Relaxed structures from a DFT study of these cases:
- Hf(NO3)4 adsorbed on AlN(0001), with NH2 on three in four of the top Al atoms and NH3 on the rest
- the reaction N-H* + Hf(NO3)4 → N-Hf(NO3)3* + HNO3 on AlN(0001), with NH2 on three in four of the top Al atoms and NH3 on the rest

They can include metastable forms and reference structures, such as a clean host or a free molecule. Learned potentials proposed many of the starting structures, and made any amorphous part.

A slab (Al48H35HfN63O9), relaxed in r2SCAN+rVV10 with the first 57 atoms held:
156
Lattice="10.7517 0 0 -5.3759 9.3113 0 0 0 32.5" pbc="T T F"
H 1.787 0.009 6
H -0.886 1.552 6
H 1.786 3.095 6
H 7.163 3.113 6
H 4.49 4.656 6
H 1.787 6.216 6
H 7.163 6.199 6
H -0.885 7.759 6
H 1.787 9.303 6
N 7.169 0.002 7.022
N 4.48 1.552 7.023
N 9.854 1.552 7.022
N 1.793 3.106 7.022
N 7.169 3.103 7.022
N -0.896 4.656 7.023
N 4.478 4.656 7.022
N -3.583 6.209 7.023
N 1.793 6.206 7.022
N -0.897 7.76 7.023
N 4.48 7.759 7.023
N -3.583 9.31 7.023
Al 3.621 0.063 7.587
Al 0.896 1.552 7.617
Al 6.199 1.552 7.587
Al 3.62 3.04 7.587
Al -1.755 3.167 7.587
Al 0.823 4.656 7.587
Al 6.272 4.656 7.617
Al -1.755 6.144 7.587
Al 3.62 6.271 7.587
Al 0.896 7.76 7.617
Al 6.199 7.759 7.587
Al 3.621 9.248 7.587
N 3.584 0 9.482
N 8.96 0 9.482
N 0.896 1.552 9.482
N 6.272 1.552 9.482
N -1.792 3.104 9.482
N 3.584 3.104 9.482
N 0.896 4.656 9.482
N 6.272 4.656 9.482
N -1.792 6.208 9.482
N 3.584 6.208 9.482
N -4.48 7.759 9.482
N 0.896 7.759 9.482
Al 1.792 0 10.07
Al 7.168 0 10.07
Al -0.896 1.552 10.07
Al 4.48 1.552 10.07
Al 1.792 3.104 10.07
Al 7.168 3.104 10.07
Al -0.896 4.656 10.07
Al 4.48 4.656 10.07
Al -3.584 6.208 10.07
Al 1.792 6.208 10.07
Al -0.896 7.759 10.07
Al 4.48 7.759 10.07
N 1.787 0.006 11.95
N 7.168 3.102 11.948
N 4.48 4.654 11.948
N -3.584 6.207 11.937
N 4.478 1.55 11.954
N -0.891 1.555 11.953
N 1.789 3.1 11.953
N -0.894 4.656 11.961
N 1.791 6.212 11.952
N -0.888 7.756 11.95
N 4.479 7.763 11.959
N 1.788 9.307 11.952
Al 6.276 4.66 12.55
Al 8.954 0.011 12.565
Al 6.272 1.548 12.562
Al 0.895 1.554 12.594
Al 3.579 3.102 12.56
Al 8.96 3.101 12.568
Al 0.905 4.657 12.573
Al -1.798 6.212 12.565
Al 3.581 6.206 12.559
Al -4.471 7.757 12.559
Al 0.898 7.758 12.593
Al -1.796 9.302 12.558
N 8.951 0.015 14.446
N 6.262 1.554 14.447
N 3.585 3.102 14.447
N 6.275 4.657 14.41
N -1.807 6.208 14.442
N 3.597 6.204 14.446
N -4.472 7.748 14.435
N -1.798 9.296 14.431
N 0.896 1.558 14.478
N 8.948 3.106 14.459
N 0.91 4.663 14.456
N 0.904 7.758 14.476
Al 4.463 1.539 14.988
Al 7.144 3.12 15.026
Al 4.506 4.648 15.008
Al -0.897 4.661 14.985
Al 4.486 7.775 14.959
Al 7.164 0.01 15.1
Al 9.851 1.554 15.11
Al 1.791 3.109 15.106
Al 1.812 6.214 15.1
Al 7.158 6.185 15.103
Al -0.9 7.747 15.071
Al -3.588 9.3 15.069
N 1.866 0.047 16.921
N 4.379 1.332 16.909
N -0.865 1.5 16.946
N 1.748 3.114 16.945
N 7.055 3.081 16.922
N 4.588 4.641 16.899
N -0.782 4.776 16.889
N 7.069 6.044 16.941
N 1.943 6.337 16.943
N -0.817 7.61 16.917
N 4.572 7.859 16.884
N 1.666 9.308 16.944
H 3.474 0.813 17.088
H -0.672 5.8 17.095
H 4.68 8.851 17.15
H 5.165 0.717 17.173
H 6.494 2.285 17.206
H 7.993 2.789 17.196
H 3.893 3.972 17.229
H 0.028 4.253 17.229
H 4.195 5.528 17.195
H 5.4 7.334 17.196
H 1.068 0.531 17.322
H 3.726 7.491 17.327
H -0.042 8.152 17.29
H 1.9 8.401 17.338
H -0.214 2.105 17.433
H -2.956 6.579 17.411
H 1.097 6.574 17.446
H -3.459 8.481 17.424
H 1.926 2.285 17.495
H 1.885 3.913 17.542
H -1.571 4.504 17.472
H 2.424 5.672 17.528
H -1.603 7.867 17.498
H 7.4 0.682 17.594
H 9.164 1.232 17.596
H 4.39 2.098 17.576
Hf 6.377 4.721 18.37
O 5.001 3.092 19.062
O -2.394 4.304 19.12
O 4.815 6.086 19.208
O 7.992 2.18 19.505
N 8.804 3.107 19.485
O -0.764 3.012 19.73
O 6.861 6.532 19.684
N 5.645 6.894 19.805
N 5.286 3.156 20.343
O 5.284 7.882 20.368
O 6.1 4.084 20.607
O 4.805 2.407 21.133

A slab (Al48H35HfN63O9), relaxed in r2SCAN+rVV10 with the first 57 atoms held:
156
Lattice="10.7517 0 0 -5.3759 9.3113 0 0 0 32.5" pbc="T T F"
H 1.787 0.009 6
H -0.886 1.552 6
H 1.786 3.095 6
H 7.163 3.113 6
H 4.49 4.656 6
H 1.787 6.216 6
H 7.163 6.199 6
H -0.885 7.759 6
H 1.787 9.303 6
N 7.169 0.002 7.022
N 4.48 1.552 7.023
N 9.854 1.552 7.022
N 1.793 3.106 7.022
N 7.169 3.103 7.022
N -0.896 4.656 7.023
N 4.478 4.656 7.022
N -3.583 6.209 7.023
N 1.793 6.206 7.022
N -0.897 7.76 7.023
N 4.48 7.759 7.023
N -3.583 9.31 7.023
Al 3.621 0.063 7.587
Al 0.896 1.552 7.617
Al 6.199 1.552 7.587
Al 3.62 3.041 7.587
Al -1.755 3.167 7.587
Al 0.823 4.656 7.587
Al 6.272 4.656 7.617
Al -1.755 6.144 7.587
Al 3.62 6.271 7.587
Al 0.896 7.76 7.617
Al 6.199 7.759 7.587
Al 3.621 9.248 7.587
N 3.584 0 9.482
N 8.96 0 9.482
N 0.896 1.552 9.482
N 6.272 1.552 9.482
N -1.792 3.104 9.482
N 3.584 3.104 9.482
N 0.896 4.656 9.482
N 6.272 4.656 9.482
N -1.792 6.207 9.482
N 3.584 6.207 9.482
N -4.48 7.759 9.482
N 0.896 7.759 9.482
Al 1.792 0 10.07
Al 7.168 0 10.07
Al -0.896 1.552 10.07
Al 4.48 1.552 10.07
Al 1.792 3.104 10.07
Al 7.168 3.104 10.07
Al -0.896 4.656 10.07
Al 4.48 4.656 10.07
Al -3.584 6.207 10.07
Al 1.792 6.207 10.07
Al -0.896 7.759 10.07
Al 4.48 7.759 10.07
N 1.79 0.006 11.949
N 7.167 0.001 11.948
N 4.486 4.657 11.948
N 1.792 6.208 11.941
N -0.896 7.759 11.948
N -0.892 1.549 11.954
N 4.479 1.555 11.956
N 1.788 3.099 11.951
N 7.164 3.109 11.951
N -0.897 4.651 11.96
N 7.167 6.203 11.952
N 4.482 7.759 11.962
Al 3.579 0 12.559
Al 8.956 0.003 12.565
Al 0.897 1.551 12.59
Al 6.275 1.557 12.563
Al 3.581 3.114 12.562
Al 8.953 3.093 12.567
Al 0.904 4.657 12.564
Al 6.27 4.657 12.592
Al -1.794 6.207 12.559
Al 3.579 6.2 12.565
Al -4.468 7.762 12.565
Al 0.899 7.756 12.556
N 3.584 0.001 14.442
N 6.271 1.556 14.447
N 3.579 3.116 14.439
N 0.902 4.664 14.443
N -1.783 6.206 14.446
N 3.575 6.201 14.442
N -4.462 7.763 14.446
N 0.896 7.759 14.418
N 0.897 1.548 14.473
N 8.952 3.085 14.451
N 6.273 4.661 14.472
N 3.568 9.306 14.456
Al 4.474 1.559 14.971
Al -0.895 4.641 14.965
Al 4.482 7.749 14.957
Al -0.875 7.765 15.022
Al 1.764 9.298 15.04
Al 9.854 1.542 15.092
Al 1.791 3.11 15.073
Al 7.171 3.11 15.109
Al 4.476 4.656 15.099
Al -3.575 6.207 15.084
Al 1.784 6.228 15.107
Al -3.582 9.307 15.106
N -0.831 1.603 16.936
N 4.382 1.672 16.892
N 1.888 3.044 16.927
N 7.142 3.142 16.941
N -0.787 4.521 16.893
N 4.489 4.6 16.929
N 7.085 6.229 16.934
N 1.692 6.358 16.945
N 4.613 7.663 16.868
N -0.823 7.753 16.912
N -3.506 9.275 16.945
N 1.715 9.301 16.941
H 3.476 2.166 17.097
H -0.684 3.508 17.11
H 5.463 7.084 17.075
H 8.081 0.022 17.175
H 5.13 2.282 17.223
H 0.057 5.03 17.193
H -1.222 6.853 17.163
H -1.58 8.382 17.209
H 6.79 0.916 17.253
H 3.816 7.23 17.33
H 4.765 8.562 17.32
H -0.058 1.118 17.377
H 1.103 2.582 17.369
H 6.362 3.623 17.374
H 1.965 3.931 17.409
H -1.59 4.854 17.417
H 7.143 5.319 17.374
H 2.4 5.758 17.369
H 2.057 0.8 17.479
H 4.411 0.851 17.486
H 3.832 4.12 17.521
H 5.029 5.23 17.5
H -3.161 6.884 17.51
H 9.168 1.617 17.61
H -3.937 8.62 17.576
H 7.788 2.845 17.655
Hf 0.963 7.667 18.376
O 5.053 0.048 19.095
O 2.982 7.954 19.134
O -0.628 6.311 19.187
N 3.502 9.123 19.437
O 8.118 0.778 19.528
O 4.717 9.181 19.557
O 1.403 5.815 19.668
N 0.182 5.476 19.773
O -0.205 4.48 20.309
N -0.046 9.239 20.368
O 0.72 8.26 20.607
O 4.891 0.675 21.185

A slab (Al48H36HfN64O12), relaxed in r2SCAN+rVV10 with the first 57 atoms held:
161
Lattice="10.7517 0 0 -5.3759 9.3113 0 0 0 32.5" pbc="T T F"
H 1.787 0.009 6
H -0.886 1.552 6
H 1.786 3.095 6
H 7.163 3.113 6
H 4.49 4.656 6
H 1.787 6.216 6
H 7.163 6.199 6
H -0.885 7.759 6
H 1.787 9.303 6
N 7.169 0.002 7.022
N 4.48 1.552 7.023
N 9.854 1.552 7.022
N 1.793 3.106 7.022
N 7.169 3.103 7.022
N -0.896 4.656 7.023
N 4.478 4.656 7.022
N -3.583 6.209 7.023
N 1.793 6.206 7.022
N -0.897 7.76 7.023
N 4.48 7.759 7.023
N -3.583 9.31 7.023
Al 3.621 0.063 7.587
Al 0.896 1.552 7.617
Al 6.199 1.552 7.587
Al 3.62 3.041 7.587
Al -1.755 3.167 7.587
Al 0.823 4.656 7.587
Al 6.272 4.656 7.617
Al -1.755 6.144 7.587
Al 3.62 6.271 7.587
Al 0.896 7.76 7.617
Al 6.199 7.759 7.587
Al 3.621 9.248 7.587
N 3.584 0 9.482
N 8.96 0 9.482
N 0.896 1.552 9.482
N 6.272 1.552 9.482
N -1.792 3.104 9.482
N 3.584 3.104 9.482
N 0.896 4.656 9.482
N 6.272 4.656 9.482
N -1.792 6.207 9.482
N 3.584 6.207 9.482
N -4.48 7.759 9.482
N 0.896 7.759 9.482
Al 1.792 0 10.07
Al 7.168 0 10.07
Al -0.896 1.552 10.07
Al 4.48 1.552 10.07
Al 1.792 3.104 10.07
Al 7.168 3.104 10.07
Al -0.896 4.656 10.07
Al 4.48 4.656 10.07
Al -3.584 6.207 10.07
Al 1.792 6.207 10.07
Al -0.896 7.759 10.07
Al 4.48 7.759 10.07
N 1.793 -0.001 11.943
N 9.852 1.551 11.944
N 1.791 3.104 11.942
N 4.487 4.653 11.949
N 4.486 1.549 11.956
N 7.168 3.108 11.953
N -0.9 4.657 11.958
N 1.786 6.215 11.951
N 7.163 6.206 11.952
N -0.888 7.761 11.953
N 4.478 7.759 11.96
N 1.791 9.306 11.957
Al 0.892 1.55 12.538
Al 8.955 0.003 12.569
Al 6.284 1.552 12.575
Al 3.587 3.103 12.552
Al 8.956 3.101 12.567
Al 0.898 4.66 12.556
Al 6.275 4.654 12.59
Al -1.797 6.218 12.566
Al 3.577 6.198 12.561
Al -4.477 7.761 12.564
Al 0.896 7.761 12.605
Al -1.79 9.306 12.561
N 3.575 0 14.444
N 0.889 1.551 14.396
N 3.578 3.088 14.43
N 0.898 4.648 14.438
N -1.803 6.222 14.443
N 3.576 6.189 14.435
N 8.966 0.01 14.459
N 6.287 1.556 14.459
N -1.78 3.096 14.455
N 6.278 4.655 14.469
N -4.482 7.778 14.452
N 0.895 7.762 14.494
Al 1.783 0.035 15.033
Al 4.485 1.541 14.985
Al -0.865 1.552 15.048
Al 1.78 3.081 15.005
Al -0.893 4.669 14.976
Al 4.466 7.749 14.976
Al 7.175 0.007 15.117
Al 7.181 3.11 15.108
Al 4.478 4.637 15.071
Al 1.793 6.195 15.104
Al 7.158 6.217 15.087
Al -0.909 7.761 15.113
N 1.731 0.126 16.932
N 4.644 1.55 16.908
N 1.8 2.965 16.878
N 7.292 3.235 16.949
N 4.546 4.466 16.896
N -0.999 4.785 16.88
N 1.834 6.262 16.941
N 6.996 6.266 16.923
N 4.377 7.555 16.88
N -0.895 7.753 16.946
N 7.119 0.006 16.957
N -0.763 1.599 16.958
H 5.492 0.998 17.13
H 2.776 2.846 17.121
H -1.932 4.419 17.145
H -0.963 5.787 17.117
H 5.147 6.913 17.139
H 3.462 7.093 17.079
H -1.183 2.484 17.232
H 4.823 2.54 17.162
H -4.255 8.664 17.183
H 9.3 0.933 17.312
H 1.599 3.886 17.26
H -2.734 9.1 17.25
H 6.45 3.508 17.444
H 5.256 5.02 17.361
H 7.177 5.403 17.423
H 0.985 6.568 17.403
H -0.156 8.258 17.419
H 1.882 8.432 17.431
H -0.315 4.362 17.527
H 3.745 4.53 17.506
H -3.347 6.994 17.488
H 4.447 8.32 17.547
H 7.358 0.743 17.603
H 3.93 1.227 17.557
H 7.744 2.571 17.56
H 2.257 5.611 17.587
H -1.572 7.492 17.646
Hf 0.892 1.624 18.619
O 0.531 3.756 18.906
O 5.252 8.961 19.065
O 2.904 2.001 19.244
O 9.58 1.906 19.546
N 3.683 3.055 19.512
O 0.022 5.785 19.469
O 4.872 2.82 19.616
O 3.167 4.158 19.599
N -4.479 8.316 19.562
O -3.427 9.016 19.566
N 0.21 4.647 19.879
O 6.19 7.182 19.933
O 0.53 1.56 20.796
N -0.742 1.741 20.758
O 0.144 4.271 21.016
O 9.306 1.745 21.712

A slab (Al48H36N60), relaxed in r2SCAN+rVV10 with the first 57 atoms held:
144
Lattice="10.7517 0 0 -5.3759 9.3113 0 0 0 32.5" pbc="T T F"
H 1.787 0.009 6
H -0.886 1.552 6
H 1.786 3.095 6
H 7.163 3.113 6
H 4.49 4.656 6
H 1.787 6.216 6
H 7.163 6.199 6
H -0.885 7.759 6
H 1.787 9.303 6
N 7.169 0.002 7.022
N 4.48 1.552 7.023
N 9.854 1.552 7.022
N 1.793 3.106 7.022
N 7.169 3.103 7.022
N -0.896 4.656 7.023
N 4.478 4.656 7.022
N -3.583 6.209 7.023
N 1.793 6.206 7.022
N -0.897 7.76 7.023
N 4.48 7.759 7.023
N -3.583 9.31 7.023
Al 3.621 0.063 7.587
Al 0.896 1.552 7.617
Al 6.199 1.552 7.587
Al 3.62 3.041 7.587
Al -1.755 3.167 7.587
Al 0.823 4.656 7.587
Al 6.272 4.656 7.617
Al -1.755 6.144 7.587
Al 3.62 6.271 7.587
Al 0.896 7.76 7.617
Al 6.199 7.759 7.587
Al 3.621 9.248 7.587
N 3.584 0 9.482
N 8.96 0 9.482
N 0.896 1.552 9.482
N 6.272 1.552 9.482
N -1.792 3.104 9.482
N 3.584 3.104 9.482
N 0.896 4.656 9.482
N 6.272 4.656 9.482
N -1.792 6.207 9.482
N 3.584 6.207 9.482
N -4.48 7.759 9.482
N 0.896 7.759 9.482
Al 1.792 0 10.07
Al 7.168 0 10.07
Al -0.896 1.552 10.07
Al 4.48 1.552 10.07
Al 1.792 3.104 10.07
Al 7.168 3.104 10.07
Al -0.896 4.656 10.07
Al 4.48 4.656 10.07
Al -3.584 6.207 10.07
Al 1.792 6.207 10.07
Al -0.896 7.759 10.07
Al 4.48 7.759 10.07
N 1.794 0.006 11.949
N -0.892 1.547 11.949
N 1.785 3.102 11.949
N 7.17 3.11 11.949
N 4.484 4.651 11.949
N 1.794 6.214 11.949
N 7.161 6.206 11.949
N -0.891 7.755 11.949
N 1.786 9.31 11.949
N 4.48 1.552 11.959
N -0.896 4.656 11.959
N 4.48 7.759 11.959
Al 8.951 0.003 12.563
Al 0.896 1.552 12.582
Al 6.279 1.558 12.563
Al 3.575 3.107 12.562
Al 8.961 3.094 12.563
Al 0.903 4.662 12.562
Al 6.272 4.656 12.582
Al -1.801 6.211 12.563
Al 3.585 6.198 12.562
Al -4.472 7.766 12.563
Al 0.896 7.759 12.582
Al -1.79 9.302 12.563
N 6.28 1.572 14.444
N -1.779 3.087 14.444
N 3.563 3.101 14.443
N 0.904 4.675 14.444
N -1.813 6.205 14.444
N 3.597 6.191 14.444
N -4.472 7.779 14.444
N -1.779 9.295 14.444
N 3.563 9.308 14.445
N 0.896 1.552 14.459
N 6.272 4.656 14.46
N 0.896 7.759 14.46
Al 4.48 1.552 14.961
Al -0.896 4.656 14.961
Al 4.48 7.759 14.961
Al 1.81 0.015 15.081
Al 7.145 0.008 15.082
Al 9.86 1.529 15.081
Al 1.77 3.111 15.08
Al 7.186 3.119 15.081
Al 4.484 4.632 15.08
Al 1.81 6.223 15.081
Al 7.146 6.215 15.081
Al -0.892 7.737 15.081
N 6.951 0.058 16.924
N 1.947 0.16 16.924
N 9.914 1.336 16.924
N 4.477 1.557 16.888
N 1.575 3.161 16.923
N 7.325 3.265 16.924
N 4.543 4.443 16.924
N -0.896 4.655 16.888
N 6.953 6.265 16.924
N 1.943 6.371 16.924
N -0.837 7.547 16.925
N 4.479 7.758 16.888
H 5.245 0.947 17.201
H 3.562 1.197 17.195
H 4.62 2.532 17.193
H -0.126 4.042 17.195
H -1.81 4.294 17.196
H -0.75 5.626 17.2
H 5.246 7.145 17.198
H 3.563 7.399 17.195
H 4.625 8.729 17.198
H 1.09 0.32 17.439
H 7.196 0.893 17.434
H 9.065 1.131 17.429
H -0.278 1.999 17.444
H 1.867 2.341 17.439
H 7.921 2.63 17.433
H 6.468 3.422 17.44
H 1.828 3.995 17.43
H 3.697 4.261 17.441
H 5.119 5.106 17.429
H 7.251 5.448 17.443
H 2.527 5.738 17.448
H 1.081 6.541 17.428
H -3.553 7.103 17.43
H -1.683 7.345 17.435
H -0.275 8.215 17.438
H 1.867 8.55 17.442
H -2.831 8.841 17.436
